Relaxed surfaces of YNi5Si3 (Pnma)

Miller indices refer to the conventional cell with roughly a = 18.6 Å, b = 3.8 Å, c = 6.6 Å. A slab's termination, or an adsorbate's site, needn't be the most stable one. Unless it was free, the lattice is the bulk crystal's, which may come from another functional.

A (100) slab with NH2 added as an adsorbate (H2NNi40Si24Y8), relaxed in RPBE with the first 56 atoms held:
75
Lattice="-7.6437 0 0 -3.8219 -6.7045 0 0 0 33.1099" pbc="T T F"
Ni -8.599 -2.105 6.717
Ni -4.777 -2.105 6.717
Ni -8.599 -6.307 6.753
Ni -4.777 -6.307 6.753
Si -6.688 -0.849 6.967
Si -2.866 -0.849 6.967
Si -8.599 -4.209 7.586
Si -4.777 -4.209 7.586
Ni -6.688 -2.953 8.182
Ni -2.866 -2.953 8.182
Ni -10.51 -5.474 8.287
Ni -6.688 -5.474 8.287
Y -4.777 -0.833 9.315
Y -0.955 -0.833 9.315
Ni -8.599 -4.312 9.897
Ni -4.777 -4.312 9.897
Si -6.688 -2.801 10.452
Si -2.866 -2.801 10.452
Si -10.51 -5.662 10.661
Si -6.688 -5.662 10.661
Ni -8.599 -2.573 11.787
Ni -4.777 -2.573 11.787
Ni -6.688 -0.893 11.965
Ni -2.866 -0.893 11.965
Ni -8.599 -5.812 12.166
Ni -4.777 -5.812 12.166
Ni -6.688 -4.131 12.344
Ni -2.866 -4.131 12.344
Si -4.777 -1.042 13.47
Si -0.955 -1.042 13.47
Si -8.599 -3.903 13.679
Si -4.777 -3.903 13.679
Ni -6.688 -2.393 14.234
Ni -2.866 -2.393 14.234
Y -10.51 -5.878 14.778
Y -6.688 -5.878 14.778
Ni -4.777 -1.237 15.831
Ni -0.955 -1.237 15.831
Ni -8.599 -3.814 15.957
Ni -4.777 -3.814 15.957
Si -6.688 -2.532 16.543
Si -2.866 -2.532 16.543
Si -8.599 -5.884 17.02
Si -4.777 -5.884 17.02
Ni -6.688 -0.462 17.606
Ni -2.866 -0.462 17.606
Ni -6.688 -4.59 17.731
Ni -2.866 -4.59 17.731
Y -8.599 -2.526 18.784
Y -4.777 -2.526 18.784
Ni -8.599 -5.745 19.329
Ni -4.777 -5.745 19.329
Si -6.688 -0.551 19.883
Si -2.866 -0.551 19.883
Si -6.688 -4.394 20.093
Si -2.866 -4.394 20.093
Ni -4.777 -0.798 21.225
Ni -0.956 -0.711 21.235
Ni -6.685 -2.476 21.335
Ni -2.869 -2.476 21.335
Ni -8.599 -4.281 21.622
Ni -4.777 -4.236 21.615
Ni -10.523 -5.888 21.787
Ni -6.676 -5.888 21.787
Si -8.599 -2.297 22.823
Si -4.778 -2.338 22.991
Si -8.599 -6.263 23.176
Si -4.777 -6.144 23.299
Ni -6.706 -1.018 23.395
Ni -2.848 -1.018 23.395
Y -6.834 -4.176 24.201
Y -2.722 -4.176 24.198
N -8.601 -4.032 25.838
H -8.602 -3.155 26.372
H -8.602 -4.785 26.535
